Relaxed point defects in Sr2ZnO2Cu2Te2 (I4/mmm)

Each is one defect in a periodic cell, named by the atoms that it adds and removes. Nearby atoms may have rearranged, and its site needn't be the most stable one. Unless it was free, the lattice is the bulk crystal's, which may come from another functional.

Te in place of one Zn atom (Cu18O18Sr18Te19Zn8, charge +2), relaxed in r2SCAN:
81
Lattice="12.4539 0 0 0 12.4539 0 6.227 6.227 9.8461" pbc="T T T"
O 2.079 4.145 0.005
O 4.155 6.224 0.003
O 12.451 6.228 0
Zn 12.453 8.242 0.007
O 2.084 8.306 0.011
Zn 4.169 8.282 0.015
O 6.228 8.296 0.003
O 12.455 10.309 0.009
O 4.145 10.362 0.009
O 8.306 10.374 0.002
O 2.149 12.451 0.011
Zn 4.209 12.452 0.01
Sr 6.222 2.105 1.607
Sr 10.297 2.156 1.65
Sr 2.087 6.233 1.612
Sr 6.222 6.234 1.611
Sr 10.35 6.232 1.604
Sr 10.298 10.31 1.648
Sr 6.22 10.367 1.611
Sr 2.148 2.158 1.652
Sr 2.15 10.305 1.652
Te 4.169 4.163 3.336
Te 8.286 4.176 3.332
Te 12.457 4.164 3.272
Te 8.294 8.28 3.334
Te 12.449 8.275 3.273
Te 12.48 12.428 3.323
Te 4.179 12.461 3.276
Te 8.293 12.455 3.273
Te 4.173 8.285 3.352
Cu 10.394 4.154 4.923
Cu 14.512 4.155 4.912
Cu 4.055 6.214 4.922
Cu 12.444 6.224 4.921
Cu 10.391 8.282 4.933
Cu 14.508 8.277 4.92
Cu 6.247 8.385 4.928
Cu 12.432 10.297 4.918
Cu 4.17 10.403 4.925
Cu 8.291 10.396 4.911
Cu 6.236 12.454 4.921
Cu 10.361 12.454 4.869
Cu 14.617 12.463 4.921
Cu 4.167 14.522 4.935
Cu 8.288 14.52 4.921
Cu 12.444 14.548 4.867
Cu 6.236 4.132 4.982
Cu 8.311 6.219 4.982
Te 6.188 6.254 6.524
Te 10.386 10.394 6.514
Te 14.506 10.393 6.496
Te 10.395 14.503 6.514
Te 14.509 14.511 6.51
Te 10.389 6.223 6.568
Te 14.503 6.22 6.571
Te 6.23 10.405 6.572
Te 6.224 14.508 6.57
Sr 12.452 8.31 8.233
Sr 8.38 8.368 8.196
Sr 16.536 8.37 8.193
Sr 8.329 12.447 8.24
Sr 12.462 12.443 8.234
Sr 16.594 12.447 8.236
Sr 8.384 16.519 8.192
Sr 16.535 16.521 8.192
Sr 12.453 16.573 8.238
Te 6.226 6.225 9.838
O 12.449 6.227 9.845
Zn 14.469 6.226 9.834
O 16.549 6.223 9.825
O 10.371 8.316 9.843
O 14.537 8.305 9.834
O 6.228 8.362 9.827
Zn 6.227 10.437 9.839
Zn 10.396 10.394 9.845
O 12.459 10.378 9.841
Zn 14.514 10.392 9.831
O 16.598 10.367 9.835
O 14.528 12.45 9.842
Zn 14.51 14.51 9.844
O 16.592 14.538 9.843

Sr in place of one O atom (Cu18O17Sr19Te18Zn9, charge +2), loosely relaxed in r2SCAN:
81
Lattice="12.4539 0 0 0 12.4539 0 6.227 6.227 9.8461" pbc="T T T"
O 6.226 0.021 0.029
Zn 12.449 0.131 0.012
O 4.255 2.268 0.044
O 8.212 2.277 0.049
Zn 4.21 4.21 0.028
O 6.226 4.331 0.02
O 8.551 6.144 0.048
Zn 4.133 8.2 0.032
Zn 8.32 8.196 0.04
O 2.037 8.359 0.035
O 10.427 8.353 0.032
O 12.455 10.514 0.014
Zn 8.24 4.217 0.054
O 3.905 6.138 0.069
Zn 12.457 8.427 0.08
O 4.291 10.187 0.074
O 8.162 10.178 0.073
O 12.466 6.334 0.173
Zn 4.328 12.215 0.248
Zn 8.118 12.205 0.241
Zn 12.457 4.46 0.715
Sr 2.155 2.022 1.589
Sr 10.28 2.03 1.588
Sr 6.221 2.181 1.637
Sr 2.08 10.419 1.627
Sr 10.358 10.416 1.621
Sr 6.199 6.225 1.673
Sr 6.218 10.213 1.746
Sr 2.062 6.447 1.781
Sr 10.386 6.437 1.772
Te 4.133 12.479 3.22
Te 8.335 12.477 3.226
Te 4.124 4.188 3.261
Te 8.314 4.203 3.261
Te 12.457 4.163 3.319
Te 4.149 8.276 3.338
Te 8.307 8.278 3.309
Te 12.452 12.524 3.282
Te 12.452 8.517 3.357
Cu 6.232 13.11 4.576
Cu 12.447 6.403 4.737
Cu 10.339 3.811 4.831
Cu 3.964 10.368 4.833
Cu 8.505 10.352 4.828
Cu 14.57 3.821 4.85
Cu 6.214 4.42 4.863
Cu 4.117 6.201 4.947
Cu 8.3 6.232 4.94
Cu 10.39 12.297 4.898
Cu 14.527 12.289 4.878
Cu 4.154 14.583 4.886
Cu 8.309 14.584 4.877
Cu 10.364 8.175 4.971
Cu 14.535 8.168 4.978
Cu 6.249 8.564 4.963
Cu 12.46 10.59 5.022
Cu 12.449 14.498 5.001
Te 6.236 10.952 5.995
Te 10.496 5.959 6.378
Te 14.388 5.959 6.393
Te 6.214 6.443 6.532
Te 6.232 14.769 6.534
Te 10.376 10.296 6.594
Te 14.541 10.291 6.592
Te 10.33 14.366 6.568
Te 14.578 14.356 6.556
Sr 8.925 7.912 8.203
Sr 16.003 7.902 8.212
Sr 12.473 12.386 8.193
Sr 12.466 8.26 8.263
Sr 6.233 9.138 8.303
Sr 8.214 12.43 8.304
Sr 16.715 12.429 8.303
Sr 12.458 16.373 8.277
Sr 8.346 16.592 8.274
Sr 16.58 16.587 8.272
O 7.892 10.023 9.672
O 17.028 10.041 9.657
O 12.449 14.271 9.837
O 8.67 18.613 9.839
O 16.227 18.598 9.835

Sr in place of one O atom (Cu18O17Sr19Te18Zn9, charge +4), loosely relaxed in r2SCAN:
81
Lattice="12.4539 0 0 0 12.4539 0 6.227 6.227 9.8461" pbc="T T T"
Zn 8.216 4.118 0.043
O 4.078 6.066 0.02
O 8.378 6.07 0.004
O 2.226 8.304 0.05
O 12.467 10.226 0.046
O 4.075 10.547 0.01
O 8.383 10.535 0.002
Zn 4.234 4.116 0.069
O 12.467 6.375 0.062
O 10.243 8.302 0.053
Zn 4.243 12.493 0.071
Zn 8.229 12.488 0.065
Zn 12.449 8.299 0.16
Zn 12.449 12.08 0.464
Zn 12.455 4.538 0.563
Sr 6.219 2.089 1.642
Sr 6.212 6.226 1.618
Sr 6.212 10.407 1.616
Sr 10.145 2.104 1.733
Sr 2.19 6.364 1.728
Sr 10.237 6.357 1.731
Sr 2.186 10.297 1.705
Sr 10.242 10.296 1.714
Sr 2.281 2.098 1.754
Te 12.437 4.148 3.247
Te 12.44 8.358 3.237
Te 12.436 12.552 3.191
Te 4.184 4.182 3.305
Te 8.25 4.175 3.304
Te 4.191 8.319 3.312
Te 8.233 8.318 3.307
Te 4.18 12.451 3.303
Te 8.256 12.456 3.296
Cu 10.341 3.939 4.834
Cu 14.531 3.927 4.828
Cu 12.464 6.31 4.768
Cu 12.464 10.466 4.752
Cu 10.372 12.577 4.822
Cu 14.496 12.594 4.811
Cu 4.248 6.265 4.93
Cu 8.235 6.261 4.925
Cu 10.368 8.275 4.88
Cu 14.496 8.278 4.887
Cu 4.227 10.374 4.931
Cu 8.276 10.381 4.923
Cu 4.131 14.544 4.935
Cu 8.327 14.539 4.944
Cu 6.217 4.129 4.975
Cu 6.207 8.256 4.968
Cu 6.22 12.432 4.962
Cu 12.463 14.55 5.006
Te 10.441 6.1 6.38
Te 14.487 6.09 6.375
Te 10.449 10.451 6.399
Te 14.485 10.462 6.389
Te 6.249 10.337 6.55
Te 6.242 6.221 6.592
Te 6.228 14.503 6.554
Te 10.382 14.493 6.601
Te 14.538 14.492 6.608
Sr 8.866 8.262 7.912
Sr 16.067 8.263 7.877
Sr 12.47 8.279 8.164
Sr 12.466 12.384 8.218
Sr 8.3 16.578 8.243
Sr 12.47 16.638 8.217
Sr 16.635 16.584 8.249
Sr 8.283 12.396 8.272
Sr 16.656 12.387 8.274
Sr 6.227 8.341 9.08
O 12.463 6.265 9.825
O 16.962 6.641 9.772
O 7.935 6.652 9.786
O 10.414 8.3 9.812
O 14.502 8.304 9.791
O 7.945 9.998 9.793
O 16.968 10.006 9.775
O 12.453 10.336 9.829
Zn 10.415 14.519 9.797
O 12.453 14.53 9.829
Zn 14.501 14.519 9.794

Sr in place of one O atom (Cu18O17Sr19Te18Zn9, charge +3, atomic moments summing to 0.6 μB), relaxed in r2SCAN:
81
Lattice="12.4539 0 0 0 12.4539 0 6.227 6.227 9.8461" pbc="T T T"
O 4.255 2.244 0.049
Zn 4.232 4.2 0.044
O 6.227 4.311 0.022
O 8.527 6.134 0.045
Zn 4.134 8.217 0.028
Zn 8.32 8.212 0.041
O 2.054 8.337 0.028
O 10.412 8.332 0.029
O 0.002 10.443 0
Zn 0.011 12.397 0.01
O 6.226 12.457 0.04
O 8.204 2.256 0.051
Zn 8.222 4.208 0.062
O 3.927 6.126 0.066
Zn 12.457 8.378 0.077
O 4.241 10.239 0.055
O 8.212 10.227 0.059
O 12.466 6.314 0.159
Zn 4.274 12.261 0.251
Zn 8.171 12.252 0.251
Zn 12.455 4.454 0.724
Sr 2.203 2.06 1.634
Sr 10.234 2.062 1.631
Sr 2.095 10.385 1.628
Sr 10.345 10.386 1.624
Sr 6.222 2.165 1.65
Sr 6.2 6.233 1.671
Sr 6.216 10.251 1.717
Sr 2.081 6.431 1.777
Sr 10.364 6.42 1.768
Te 4.142 12.473 3.213
Te 8.316 12.469 3.218
Te 12.452 12.542 3.196
Te 4.144 4.201 3.294
Te 8.296 4.212 3.297
Te 12.451 4.175 3.326
Te 4.159 8.284 3.345
Te 8.286 8.28 3.323
Te 12.449 8.499 3.338
Cu 6.227 13.08 4.593
Cu 10.334 3.826 4.846
Cu 12.445 6.42 4.756
Cu 8.511 10.345 4.835
Cu 3.974 10.369 4.843
Cu 10.402 12.328 4.839
Cu 14.512 12.327 4.835
Cu 14.567 3.823 4.852
Cu 6.216 4.409 4.921
Cu 12.464 10.615 4.944
Cu 4.149 14.572 4.89
Cu 8.313 14.569 4.884
Cu 4.134 6.226 4.977
Cu 8.291 6.243 4.979
Cu 10.362 8.185 4.967
Cu 14.531 8.176 4.973
Cu 6.235 8.532 4.98
Cu 12.458 14.495 4.977
Te 6.248 10.91 6.001
Te 10.498 5.984 6.395
Te 14.393 5.976 6.401
Te 10.356 14.368 6.549
Te 14.564 14.365 6.548
Te 6.231 14.732 6.54
Te 6.219 6.418 6.612
Te 10.413 10.33 6.557
Te 14.514 10.325 6.554
Sr 15.963 7.949 8.163
Sr 8.947 7.97 8.161
Sr 12.475 12.395 8.204
Sr 12.464 8.241 8.262
Sr 6.224 9.118 8.331
Sr 8.229 12.421 8.297
Sr 16.702 12.419 8.295
Sr 12.46 16.425 8.28
Sr 8.371 16.568 8.253
Sr 16.556 16.566 8.254
O 7.886 9.977 9.693
O 17.021 9.997 9.688
O 8.541 6.219 9.833
O 12.448 14.321 9.845
O 16.352 18.663 9.834

Sr in place of one O atom (Cu18O17Sr19Te18Zn9, charge -1, atomic moments summing to 0.5 μB), relaxed in r2SCAN:
81
Lattice="12.4539 0 0 0 12.4539 0 6.227 6.227 9.8461" pbc="T T T"
O 10.252 0.1 0.025
Zn 12.466 8.362 0.023
O 12.462 10.536 0.031
Zn 12.372 0.465 0.206
Sr 12.494 3.943 0.282
Sr 2.782 1.973 1.314
Sr 6.232 2.11 1.49
Sr 6.202 6.336 1.494
Sr 6.226 10.336 1.471
Sr 10.355 10.458 1.544
Sr 2.133 6.326 1.598
Sr 10.251 6.34 1.596
Sr 2.048 10.538 1.559
Sr 9.903 2.077 1.693
Zn 12.77 1.77 2.586
Te 12.492 8.319 3.12
Te 4.072 4.247 3.236
Te 8.047 4.239 3.288
Te 4.159 8.364 3.25
Te 4.245 12.339 3.346
Te 8.118 12.424 3.328
Te 8.318 8.391 3.356
Te 12.11 4.446 3.508
Te 12.198 11.942 3.763
Cu 14.273 3.164 3.976
Cu 14.455 13.247 4.117
Cu 4.153 14.584 4.805
Cu 4.257 6.308 4.867
Cu 8.337 6.301 4.927
Cu 6.192 8.295 4.914
Cu 10.471 8.271 4.895
Cu 8.247 14.57 4.872
Cu 5.97 4.149 4.973
Cu 9.963 4.124 4.975
Cu 12.537 6.623 5.041
Cu 14.592 8.273 4.962
Cu 4.286 10.281 5.016
Cu 8.253 10.443 5.032
Cu 6.166 12.31 5.111
Cu 10.019 12.513 5.073
Cu 12.406 14.269 5.144
Cu 12.526 9.795 5.233
Te 14.62 6.114 6.451
Te 6.252 6.243 6.54
Te 10.428 6.185 6.516
Te 6.208 14.52 6.529
Te 10.374 10.366 6.59
Te 14.623 10.41 6.554
Te 14.621 14.541 6.575
Te 10.283 14.576 6.585
Te 6.253 10.262 6.72
Sr 8.495 8.187 8.04
Sr 12.589 8.239 8.061
Sr 12.521 12.522 8.116
Sr 12.538 16.528 8.094
Sr 16.432 8.224 8.154
Sr 8.299 12.481 8.249
Sr 16.654 12.477 8.242
Sr 16.713 16.661 8.247
Sr 8.238 16.658 8.262
Zn 10.545 6.115 9.538
O 10.721 8.287 9.566
Zn 10.523 10.442 9.564
Zn 14.492 6.176 9.685
O 8.591 6.255 9.728
Zn 14.471 10.432 9.662
O 12.5 14.545 9.737
Zn 10.365 14.565 9.707
Zn 14.574 14.564 9.659
O 12.505 18.536 9.71
O 14.375 8.263 9.796
O 8.582 10.283 9.751
O 16.401 10.272 9.839
O 12.497 10.539 9.752
O 6.252 12.537 9.838
O 14.572 12.544 9.803
O 10.369 12.572 9.773
O 8.262 14.599 9.842
O 16.66 14.586 9.824
O 10.412 16.529 9.752
O 14.577 16.58 9.787

Sr in place of one Te atom (Cu18O18Sr19Te17Zn9, charge +2), relaxed in r2SCAN:
81
Lattice="12.4539 0 0 0 12.4539 0 6.227 6.227 9.8461" pbc="T T T"
O 8.224 2.272 0.018
O 10.474 4.122 0.048
O 4.014 6.241 0.012
O 8.411 6.236 0.004
O 8.257 10.179 0.012
O 6.27 12.44 0.033
Zn 12.48 4.133 0.132
O 12.495 6.194 0.096
Zn 12.484 8.247 0.086
O 10.517 8.325 0.055
Zn 8.205 12.462 0.134
O 12.438 1.769 0.287
O 12.417 10.757 0.324
O 10.088 12.485 0.417
Sr 2.256 2.151 1.541
Sr 2.218 10.322 1.527
Sr 6.179 2.19 1.59
Sr 6.151 6.247 1.579
Sr 6.186 10.301 1.582
Sr 9.999 2.382 1.714
Sr 2.016 6.233 1.666
Sr 10.419 6.241 1.68
Sr 10.045 10.109 1.701
Sr 12.01 12.503 2.017
Te 4.1 8.291 3.332
Te 4.184 12.451 3.28
Te 12.441 3.949 3.377
Te 4.119 4.188 3.351
Te 8.154 4.266 3.428
Te 8.164 8.236 3.423
Te 12.45 8.487 3.41
Te 8.252 12.467 3.364
Cu 14.478 12.425 4.633
Cu 12.666 6.205 4.84
Cu 10.412 12.43 4.752
Cu 10.292 4.188 4.908
Cu 10.295 8.264 4.917
Cu 4.24 10.399 4.939
Cu 12.477 11.115 4.884
Cu 4.24 14.51 4.925
Cu 6.076 4.04 5.031
Cu 14.501 4.238 4.98
Cu 4.11 6.258 4.972
Cu 14.511 8.182 5.004
Cu 6.054 8.343 5.016
Cu 8.241 10.376 4.978
Cu 6.191 12.405 5.014
Cu 12.481 13.707 4.956
Cu 8.23 14.582 4.967
Cu 8.503 6.256 5.093
Te 10.417 14.492 6.448
Te 10.426 10.4 6.464
Te 14.564 10.391 6.484
Te 14.571 14.49 6.476
Te 6.29 6.206 6.605
Te 10.591 6.219 6.566
Te 14.599 6.207 6.689
Te 6.225 10.335 6.656
Te 6.219 14.504 6.656
Sr 8.521 8.365 8.125
Sr 12.463 12.448 8.142
Sr 8.504 16.516 8.114
Sr 12.527 8.382 8.19
Sr 8.284 12.424 8.241
Sr 12.528 16.492 8.185
Sr 16.671 12.421 8.272
Sr 16.619 8.262 8.415
Sr 16.641 16.61 8.405
Zn 6.624 6.236 9.233
Zn 10.506 6.224 9.732
Zn 14.481 10.485 9.719
Zn 14.484 14.43 9.721
O 8.532 6.242 9.78
O 10.47 8.389 9.79
O 8.261 10.294 9.813
Zn 10.387 10.446 9.757
O 12.419 10.519 9.792
O 12.426 14.408 9.78
Zn 10.385 14.47 9.759
O 8.22 14.613 9.813
O 10.449 16.509 9.788

Sr in place of one Te atom (Cu18O18Sr19Te17Zn9, charge +4), relaxed in r2SCAN:
81
Lattice="12.4539 0 0 0 12.4539 0 6.227 6.227 9.8461" pbc="T T T"
O 6.227 4.143 0.029
Zn 4.155 4.153 0.021
Zn 8.302 4.155 0.004
O 4.151 6.218 0.03
O 8.314 6.219 0.011
O 12.457 6.24 0.018
Zn 4.161 8.293 0
O 6.225 8.29 0.015
O 6.234 12.453 0.013
Sr 10.334 2.137 1.449
Sr 2.137 10.342 1.441
Sr 10.316 10.33 1.414
Sr 2.117 2.129 1.477
Sr 6.228 2.112 1.613
Sr 2.09 6.249 1.615
Sr 10.348 6.249 1.59
Sr 6.231 10.361 1.589
Sr 6.208 6.236 1.702
Te 12.44 4.147 3.145
Te 12.447 8.413 3.107
Te 4.139 12.455 3.14
Te 8.4 12.454 3.104
Te 4.148 4.154 3.291
Te 8.3 4.161 3.265
Te 4.154 8.313 3.283
Te 8.302 8.296 3.27
Sr 12.378 12.392 4.696
Cu 14.523 4.323 4.826
Cu 14.547 8.15 4.837
Cu 10.346 8.152 4.838
Cu 4.318 10.372 4.848
Cu 8.121 10.356 4.804
Cu 8.173 14.561 4.82
Cu 6.233 4.08 4.915
Cu 10.33 4.257 4.85
Cu 4.087 6.239 4.916
Cu 8.361 6.225 4.916
Cu 12.471 6.358 4.869
Cu 6.23 8.354 4.914
Cu 6.314 12.422 4.862
Cu 4.291 14.545 4.854
Cu 15.414 12.445 5.314
Cu 12.442 15.425 5.313
Cu 12.444 9.398 5.378
Cu 9.372 12.434 5.376
Te 6.233 6.219 6.476
Te 10.426 6.215 6.541
Te 10.36 10.36 6.494
Te 14.531 10.368 6.474
Te 6.244 14.471 6.539
Te 10.376 14.504 6.479
Te 14.516 14.518 6.459
Te 14.492 6.228 6.561
Te 6.239 10.402 6.565
Sr 8.313 16.597 8.148
Sr 16.62 16.587 8.126
Sr 8.313 8.274 8.175
Sr 16.62 8.289 8.153
Sr 12.461 8.274 8.328
Sr 8.293 12.435 8.334
Sr 16.637 12.437 8.297
Sr 12.461 16.607 8.299
Sr 12.464 12.431 8.421
Zn 6.23 6.221 9.649
O 8.302 6.224 9.819
Zn 10.387 6.227 9.812
Zn 14.536 6.225 9.772
O 16.615 6.223 9.8
O 6.23 8.27 9.839
O 10.377 8.309 9.81
O 14.54 8.315 9.788
Zn 6.232 10.376 9.819
O 8.299 10.374 9.818
O 16.617 10.375 9.784
Zn 6.231 14.532 9.775
O 8.319 14.53 9.795
Zn 14.521 14.515 9.827
O 16.597 14.529 9.763
O 6.231 16.616 9.792
O 10.391 16.599 9.79
O 14.522 16.588 9.77

Sr in place of one Te atom (Cu18O18Sr19Te17Zn9, charge -2), loosely relaxed in r2SCAN:
81
Lattice="12.4539 0 0 0 12.4539 0 6.227 6.227 9.8461" pbc="T T T"
Zn 8.265 0.037 0.043
O 10.286 0.012 0.02
O 12.438 2.164 0.023
Zn 12.415 4.188 0.041
O 4.113 2.132 0.099
O 8.28 2.096 0.06
Zn 8.304 4.146 0.109
O 2.003 4.228 0.075
O 10.36 4.174 0.061
O 10.318 8.336 0.1
O 8.223 10.447 0.076
Zn 12.518 12.386 0.579
Sr 2.212 10.241 1.192
Sr 6.192 6.258 1.538
Sr 6.162 2.112 1.634
Sr 2.058 6.257 1.559
Sr 10.34 6.289 1.635
Sr 6.196 10.392 1.561
Sr 1.991 2.19 1.654
Sr 10.261 10.459 1.653
Sr 10.487 1.97 1.755
Te 12.451 8.442 3.174
Te 4.011 12.45 3.181
Te 4.112 4.19 3.309
Te 8.281 4.17 3.254
Te 4.108 8.339 3.25
Te 8.258 8.338 3.314
Te 12.408 4.247 3.424
Te 8.214 12.499 3.417
Sr 13.266 11.644 3.455
Cu 10.587 11.948 4.617
Cu 12.958 14.326 4.615
Cu 4.273 14.551 4.846
Cu 6.227 4.093 4.906
Cu 8.359 6.221 4.906
Cu 4.082 6.284 4.888
Cu 12.509 6.478 4.921
Cu 10.354 8.177 4.852
Cu 6.152 8.375 4.887
Cu 14.447 8.367 4.885
Cu 4.091 10.44 4.884
Cu 5.995 12.382 4.913
Cu 10.263 4.062 4.983
Cu 14.509 4.277 4.972
Cu 8.162 10.404 4.966
Cu 8.391 14.641 4.98
Cu 12.013 10.027 5.291
Cu 14.874 12.9 5.293
Te 6.202 6.25 6.442
Te 14.413 10.496 6.423
Te 10.426 6.208 6.52
Te 10.504 14.403 6.486
Te 6.243 14.477 6.512
Te 14.534 6.36 6.587
Te 6.09 10.37 6.591
Te 10.082 10.21 6.804
Te 14.694 14.822 6.812
Sr 8.308 16.596 7.998
Sr 12.488 12.416 8.168
Sr 8.279 12.45 8.195
Sr 12.458 16.629 8.194
Sr 8.163 8.167 8.316
Sr 12.446 8.343 8.29
Sr 16.563 12.46 8.29
Sr 16.737 16.743 8.312
Sr 16.613 8.291 8.389
O 8.45 6.13 9.601
Zn 10.431 14.479 9.564
O 6.321 16.456 9.594
O 8.372 14.437 9.72
Zn 6.183 14.518 9.744
O 10.473 16.54 9.723
Zn 10.392 6.267 9.75
O 12.401 6.283 9.83
Zn 10.322 10.376 9.76
O 12.468 10.376 9.84
O 10.41 12.417 9.797
O 14.528 12.433 9.842
O 18.625 12.511 9.828
O 12.489 14.494 9.799
Zn 14.531 14.582 9.765

Sr in place of one Te atom (Cu18O18Sr19Te17Zn9, charge -4), relaxed in r2SCAN:
81
Lattice="12.4539 0 0 0 12.4539 0 6.227 6.227 9.8461" pbc="T T T"
O 4.136 2.02 0.02
Zn 4.095 4.11 0.014
Zn 4.087 8.329 0.003
Zn 12.44 8.262 0.022
Zn 4.146 12.465 0.021
O 4.063 6.171 0.146
O 2.056 12.442 0.062
O 6.209 8.229 0.159
O 4.192 10.484 0.203
O 2.027 8.379 0.297
Zn 12.424 12.329 0.766
Sr 10.22 10.208 1.246
Sr 6.287 2.047 1.538
Sr 10.377 2.011 1.466
Sr 1.997 2.096 1.498
Sr 10.323 6.147 1.558
Sr 6.21 6.172 1.632
Sr 2.055 6.26 1.632
Sr 6.258 10.265 1.573
Sr 2.235 10.442 1.744
Te 8.47 12.182 3.049
Te 4.177 4.035 3.207
Te 12.377 8.388 3.209
Te 8.341 4.033 3.269
Te 12.524 4.322 3.336
Te 4.152 8.206 3.328
Te 8.323 8.187 3.276
Te 4.56 12.349 3.42
Cu 12.649 14.16 3.918
Sr 11.671 11.376 3.957
Cu 14.753 13.105 3.994
Cu 10.565 2.976 4.247
Cu 8.712 14.07 4.791
Cu 14.64 4.011 4.888
Cu 6.24 4.203 4.862
Cu 4.08 6.014 4.876
Cu 8.252 6.077 4.868
Cu 6.263 8.423 4.852
Cu 14.444 8.432 4.853
Cu 8.281 10.231 4.912
Cu 12.319 6.47 4.963
Cu 10.356 8.281 4.987
Cu 4.09 10.215 4.975
Cu 6.779 12.414 4.984
Cu 4.148 14.587 5.029
Cu 11.073 13.494 5.521
Cu 13.292 12.69 5.742
Te 6.17 6.299 6.433
Te 14.464 6.289 6.436
Te 6.372 14.533 6.41
Te 10.279 6.18 6.534
Te 6.213 10.39 6.55
Te 14.41 10.47 6.464
Te 10.236 10.323 6.651
Te 14.601 14.631 6.746
Te 10.084 14.825 7.233
Sr 16.653 16.703 8.037
Sr 8.227 8.231 8.243
Sr 12.388 8.328 8.17
Sr 16.579 8.294 8.182
Sr 16.595 12.446 8.164
Sr 12.435 16.665 8.214
Sr 8.279 12.409 8.286
Sr 12.26 12.475 8.364
Sr 8.055 16.781 8.373
O 16.394 6.212 9.588
O 18.496 16.447 9.628
Zn 14.468 6.21 9.722
O 12.501 6.269 9.722
Zn 14.482 10.382 9.738
Zn 14.472 14.451 9.655
O 14.442 16.513 9.719
O 14.495 8.401 9.765
O 18.627 8.358 9.767
O 12.348 10.337 9.84
O 8.273 10.363 9.833
O 16.615 10.417 9.775
Zn 18.657 10.372 9.826
O 14.454 12.366 9.809
O 6.244 12.461 9.779
O 16.529 14.352 9.838

Sr in place of one Te atom (Cu18O18Sr19Te17Zn9, charge +1, atomic moments summing to 0.5 μB), loosely relaxed in r2SCAN:
81
Lattice="12.4539 0 0 0 12.4539 0 6.227 6.227 9.8461" pbc="T T T"
O 8.229 2.278 -0.001
O 10.475 4.134 0.028
O 4.008 6.234 0.018
O 1.987 8.4 0.013
O 8.254 10.176 0.007
Zn 12.481 4.126 0.143
O 12.489 6.203 0.104
O 10.506 8.319 0.051
Zn 12.481 8.27 0.13
Zn 8.215 12.454 0.08
O 12.405 1.777 0.341
O 10.094 12.476 0.292
O 12.393 10.741 0.378
Sr 2.244 2.097 1.59
Sr 6.194 2.189 1.576
Sr 6.153 6.239 1.555
Sr 6.203 10.296 1.575
Sr 2.211 10.377 1.591
Sr 10.01 2.39 1.674
Sr 2.009 6.232 1.669
Sr 10.407 6.235 1.675
Sr 10.05 10.098 1.685
Sr 11.943 12.504 2.124
Te 4.109 4.186 3.339
Te 4.1 8.283 3.319
Te 4.322 12.458 3.287
Te 8.323 12.465 3.332
Te 12.418 3.941 3.391
Te 8.145 4.239 3.444
Te 8.154 8.233 3.431
Te 12.428 8.49 3.426
Cu 14.413 12.419 4.261
Cu 12.656 6.2 4.825
Cu 10.428 12.431 4.82
Cu 10.274 4.147 4.933
Cu 10.27 8.289 4.941
Cu 4.234 10.39 4.926
Cu 12.485 11.134 4.878
Cu 4.246 14.523 4.925
Cu 6.033 4.092 5.045
Cu 14.489 4.206 4.981
Cu 4.166 6.251 4.978
Cu 14.511 8.216 5.002
Cu 6.026 8.33 5.024
Cu 8.295 10.397 4.979
Cu 6.282 12.443 5.025
Cu 12.503 13.667 4.976
Cu 8.278 14.529 4.979
Cu 8.491 6.242 5.095
Te 10.41 10.391 6.544
Te 14.567 10.423 6.473
Te 10.4 14.497 6.534
Te 14.576 14.467 6.474
Te 6.293 6.221 6.637
Te 10.585 6.211 6.557
Te 14.598 6.207 6.647
Te 6.241 10.346 6.635
Te 6.237 14.534 6.656
Sr 12.458 12.446 8.115
Sr 8.499 8.34 8.169
Sr 12.527 8.378 8.177
Sr 8.488 16.548 8.17
Sr 12.529 16.495 8.177
Sr 8.278 12.428 8.255
Sr 16.689 12.43 8.259
Sr 16.606 8.268 8.383
Sr 16.626 16.62 8.395
Zn 6.578 6.237 9.322
O 8.524 6.24 9.736
Zn 10.376 10.431 9.736
Zn 14.484 10.485 9.671
Zn 14.49 14.426 9.692
Zn 10.375 14.479 9.747
Zn 10.511 6.22 9.761
O 10.473 8.37 9.812
O 8.244 10.283 9.844
O 12.421 10.515 9.777
O 14.636 12.459 9.845
O 12.425 14.406 9.775
O 10.459 16.535 9.813
O 12.517 18.673 9.84
